Relaxed surfaces of Fe2B (I4/mcm)

Miller indices refer to the conventional cell with roughly a = 5.1 Å, c = 4.2 Å. A slab's termination, or an adsorbate's site, needn't be the most stable one. Unless it was free, the lattice is the bulk crystal's, which may come from another functional.

A (101) slab (6 B and 12 Fe atoms, net moment 29.5 μB), relaxed in r2SCAN:
18
Lattice="4.1763 0 0 -1.075 4.0356 0 0 0 22.8191" pbc="T T F"
Fe 0.53 1.659 7.124
Fe 2.635 0.072 7.545
B -0.465 3.567 7.486
Fe 2.591 2.228 8.655
B 0.502 2.841 8.927
Fe 0.55 0.683 9.276
Fe 2.667 0.062 10.313
B 1.657 1.945 10.648
Fe -0.453 2.509 10.847
Fe 0.577 0.605 11.972
B 2.643 1.169 12.171
Fe 1.633 3.052 12.506
Fe -0.426 2.431 13.543
B 3.798 0.274 13.892
Fe 1.709 0.886 14.164
Fe 1.665 3.043 15.275
B -0.486 3.583 15.333
Fe 3.77 1.455 15.695

A (101) slab with F added as an adsorbate (12 B, 1 F and 24 Fe atoms, net moment 58.9 μB), relaxed in r2SCAN with the first 22 atoms held:
37
Lattice="3.1013 4.0356 0 -5.2514 4.0356 0 0 0 22.8191" pbc="T T F"
Fe 0.53 1.659 5.874
Fe -0.545 5.695 5.874
B -4.642 3.567 6.236
B -0.465 3.567 6.236
Fe -2.617 4.107 6.295
Fe 1.56 4.107 6.295
Fe -1.585 2.228 7.405
Fe -2.66 6.263 7.405
B -3.674 2.841 7.677
B 0.502 2.841 7.677
Fe -4.701 4.719 8.026
Fe -0.525 4.719 8.026
Fe -2.584 4.098 9.063
Fe 1.592 4.098 9.063
B -2.519 1.945 9.398
B -3.594 5.98 9.398
Fe -0.453 2.509 9.597
Fe -1.528 6.544 9.597
Fe -4.674 4.641 10.722
Fe -0.498 4.641 10.722
B -2.608 5.205 10.921
B 1.568 5.205 10.921
Fe -2.536 3.048 11.257
Fe 1.633 3.052 11.268
Fe -0.424 2.429 12.305
Fe -1.498 6.453 12.298
B 2.718 4.298 12.645
B -1.441 4.32 12.666
Fe -3.535 4.92 12.855
Fe 0.643 4.905 12.934
Fe -2.518 3.028 14.008
B -4.605 3.622 14.002
Fe 1.703 3.015 14.128
B -0.483 3.581 14.093
Fe -0.382 1.452 14.436
Fe -1.511 5.488 14.53
F -2.927 6.003 15.774
